Relaxed point defects in In2TeSe (P-6m2)

Each is one defect in a periodic cell, named by the atoms that it adds and removes. Nearby atoms may have rearranged, and its site needn't be the most stable one. Unless it was free, the lattice is the bulk crystal's, which may come from another functional.

One interstitial In atom (In29Se14Te14, charge -3), relaxed in r2SCAN+rVV10:
57
Lattice="8.3389 7.2217 0 -2.0847 10.8325 0 0 0 17.249" pbc="T T T"
In 2.021 3.703 1.351
In -0.06 7.297 1.403
In 4.151 7.288 1.399
In 6.161 10.899 1.394
In 4.06 14.528 1.357
In 8.263 7.3 1.481
In 2.02 10.91 1.49
Te -0.078 4.881 2.839
Te 4.088 4.879 2.869
Te 2.042 8.457 2.894
Te 6.174 8.519 2.921
Te 4.116 12.136 2.893
Te -0.081 12.17 2.909
Te 6.159 15.678 2.874
In -0.065 9.614 5.116
Se 2.282 3.709 5.954
Se 4.116 7.2 6.056
Se 6.457 10.694 6.117
Se 4.207 14.284 6.074
Se 8.01 7.142 6.19
Se 2.342 10.803 6.222
Se -0.063 7.012 6.273
In 6.055 5.805 7.279
In 2.08 13.211 7.308
In 0.357 2.514 7.392
In 2.136 6.036 7.405
In 4.383 9.528 7.388
In 6.213 13.023 7.383
In -0.74 10.861 8.564
In 1.222 8.842 8.824
In 6.104 6.003 10.059
In 2.08 13.173 10.106
In -0.213 2.868 10.166
In 2.041 5.82 10.18
In 4.24 9.64 10.187
In 6.22 13.157 10.178
Se 8.168 7.418 10.851
Se -0.018 7.209 11.079
Se 2.05 10.754 11.107
Se 4.087 7.192 11.321
Se 4.149 14.467 11.303
Se 2.156 3.481 11.459
Se 6.028 10.953 11.692
Te -0.084 4.897 14.41
Te 4.116 4.88 14.352
Te 6.237 8.462 14.426
Te 4.054 12.044 14.373
Te 6.178 15.712 14.425
Te 2.046 8.492 14.465
Te -0.069 12.046 14.454
In 2.039 3.69 15.819
In 4.072 14.446 15.835
In 4.159 7.238 15.877
In -0.055 7.296 15.876
In 8.286 7.254 15.948
In 6.164 10.888 15.858
In 2.028 10.898 15.956

One interstitial In atom (In29Se14Te14, charge -2, atomic moments summing to 0.5 μB), relaxed in r2SCAN+rVV10:
57
Lattice="8.3389 7.2217 0 -2.0847 10.8325 0 0 0 17.249" pbc="T T T"
In 2.011 3.713 1.324
In 4.068 14.485 1.331
In -0.066 7.288 1.396
In 4.163 7.259 1.359
In 8.277 7.272 1.411
In 2.047 10.912 1.434
In 6.192 10.896 1.425
Te 4.087 4.858 2.833
Te 2.06 8.459 2.84
Te -0.077 12.155 2.837
Te 6.139 15.678 2.85
Te -0.055 4.889 2.863
Te 6.195 8.475 2.883
Te 4.116 12.125 2.888
In -0.062 9.643 5.08
Se 2.084 3.549 6.04
Se 6.193 10.817 5.989
Se 4.1 7.173 6.07
Se 4.128 14.46 6.082
Se 2.271 10.907 6.154
Se -0.053 7.083 6.422
Se 8.169 7.321 6.486
In 4.204 9.548 7.345
In 6.093 13.131 7.324
In -0.065 2.656 7.363
In 2.141 5.896 7.369
In 6.086 5.948 7.381
In 2.037 13.247 7.363
In -0.394 11.039 8.783
In 1.141 8.69 8.903
In 4.214 9.611 10.134
In 2.102 13.163 10.148
In 6.209 13.158 10.115
In -0.035 2.515 10.166
In 2.11 5.861 10.161
In 6.183 5.983 10.158
Se -0.019 7.169 11.072
Se 8.288 7.234 11.079
Se 2.139 10.779 11.213
Se 4.126 7.193 11.345
Se 4.181 14.421 11.349
Se 2.107 3.509 11.419
Se 6.234 10.829 11.429
Te 4.121 4.876 14.344
Te -0.094 4.896 14.394
Te 2.02 8.484 14.427
Te 6.222 8.491 14.423
Te 4.098 12.049 14.385
Te -0.053 12.059 14.425
Te 6.186 15.707 14.379
In 2.032 3.69 15.798
In 4.138 7.255 15.835
In 4.097 14.467 15.808
In -0.069 7.29 15.866
In 8.288 7.254 15.882
In 2.043 10.885 15.904
In 6.191 10.899 15.892

One interstitial Te atom (In28Se14Te15, charge -1, atomic moments summing to 0.6 μB), loosely relaxed in r2SCAN+rVV10:
57
Lattice="8.3389 7.2217 0 -2.0847 10.8325 0 0 0 17.249" pbc="T T T"
In 1.966 3.689 1.388
In -0.144 7.317 1.379
In 4.005 7.306 1.374
In 8.176 7.321 1.39
In 1.959 10.931 1.402
In 6.088 10.936 1.354
In 4.026 14.557 1.388
Te -0.152 4.888 2.795
Te 1.93 8.516 2.839
Te 6.063 8.54 2.817
Te -0.154 12.113 2.844
Te 4.034 12.16 2.844
Te 6.11 15.742 2.849
Te 4.017 4.914 2.861
Se 7.81 7.494 5.677
Se 0.249 6.96 5.886
Se 2.516 10.764 5.906
Se 2.251 3.306 6.036
Se 6.48 10.981 6.007
Se 4.109 7.154 6.089
Se 4.27 14.451 6.125
In 0.057 2.331 7.236
In 2.161 5.68 7.195
In 6.254 6.045 7.235
In 4.551 9.632 7.173
In 2.276 13.019 7.247
In 6.461 13.37 7.229
In 1.446 8.822 7.532
Te -0.936 10.11 7.892
In 2.103 5.99 9.982
In 6.311 6.068 10.038
In 4.216 9.592 9.969
In 2.146 13.191 10.026
In 6.337 13.251 10.014
In 0.009 2.369 10.05
In -0.001 9.636 10.473
Se 2.135 3.553 11.198
Se 4.143 7.213 11.191
Se 6.266 10.854 11.217
Se 4.228 14.454 11.169
Se 2.234 10.843 11.32
Se 0.062 7.106 11.35
Se 8.216 7.31 11.481
Te -0.138 4.883 14.415
Te 4.019 4.899 14.38
Te 1.938 8.521 14.419
Te 6.083 8.518 14.41
Te -0.137 12.114 14.428
Te 4.021 12.149 14.394
Te 6.108 15.732 14.414
In 6.095 10.93 15.849
In 1.963 3.698 15.869
In -0.138 7.3 15.861
In 4.021 7.291 15.859
In 8.183 7.316 15.864
In 1.968 10.927 15.881
In 4.02 14.543 15.867

One interstitial Se atom (In28Se15Te14, charge -1, atomic moments summing to 0.6 μB), relaxed in r2SCAN+rVV10:
57
Lattice="8.3389 7.2217 0 -2.0847 10.8325 0 0 0 17.249" pbc="T T T"
In -0.126 7.188 1.333
In 1.984 3.602 1.428
In 4.12 7.17 1.366
In 8.224 7.21 1.391
In 2.005 10.782 1.408
In 6.134 10.759 1.366
In 4.11 14.424 1.434
Te -0.166 4.799 2.797
Te 1.985 8.322 2.772
Te -0.103 11.999 2.84
Te 4.089 4.798 2.864
Te 6.143 8.388 2.884
Te 4.087 11.997 2.855
Te 6.197 15.649 2.854
Se 1.752 3.875 5.689
Se 2.159 10.41 5.704
In 2.024 13.198 5.852
Se 4.4 14.547 6.003
Se 4.248 7.186 6.149
Se 6.225 10.807 6.113
Se 0.05 7.26 6.151
Se -1.974 10.917 6.155
In 2.119 5.966 7.239
In 6.32 13.225 7.243
In 0.125 2.522 7.272
In 6.372 6.028 7.258
In 4.133 9.646 7.258
In 0.163 9.733 7.282
Se 1.154 12.779 8.339
In 2.138 5.95 10.042
In 6.333 6.054 10.032
In 6.321 13.208 10.029
In 0.118 2.478 10.054
In 0.135 9.658 10.053
In 4.171 9.67 10.061
In 2.079 13.217 10.616
Se 0.053 7.197 11.217
Se 4.213 7.219 11.195
Se 6.266 10.828 11.248
Se -1.99 10.87 11.194
Se 4.27 14.484 11.277
Se 2.022 3.711 11.517
Se 2.148 10.708 11.505
Te -0.107 4.771 14.435
Te 4.096 4.758 14.446
Te 2.012 8.372 14.445
Te 6.173 8.384 14.355
Te 4.086 12.025 14.442
Te 6.161 15.637 14.397
Te -0.083 12.011 14.455
In -0.105 7.191 15.843
In 1.997 3.593 15.906
In 4.134 7.182 15.857
In 8.237 7.202 15.871
In 2.016 10.792 15.887
In 6.159 10.759 15.857
In 4.121 14.424 15.91
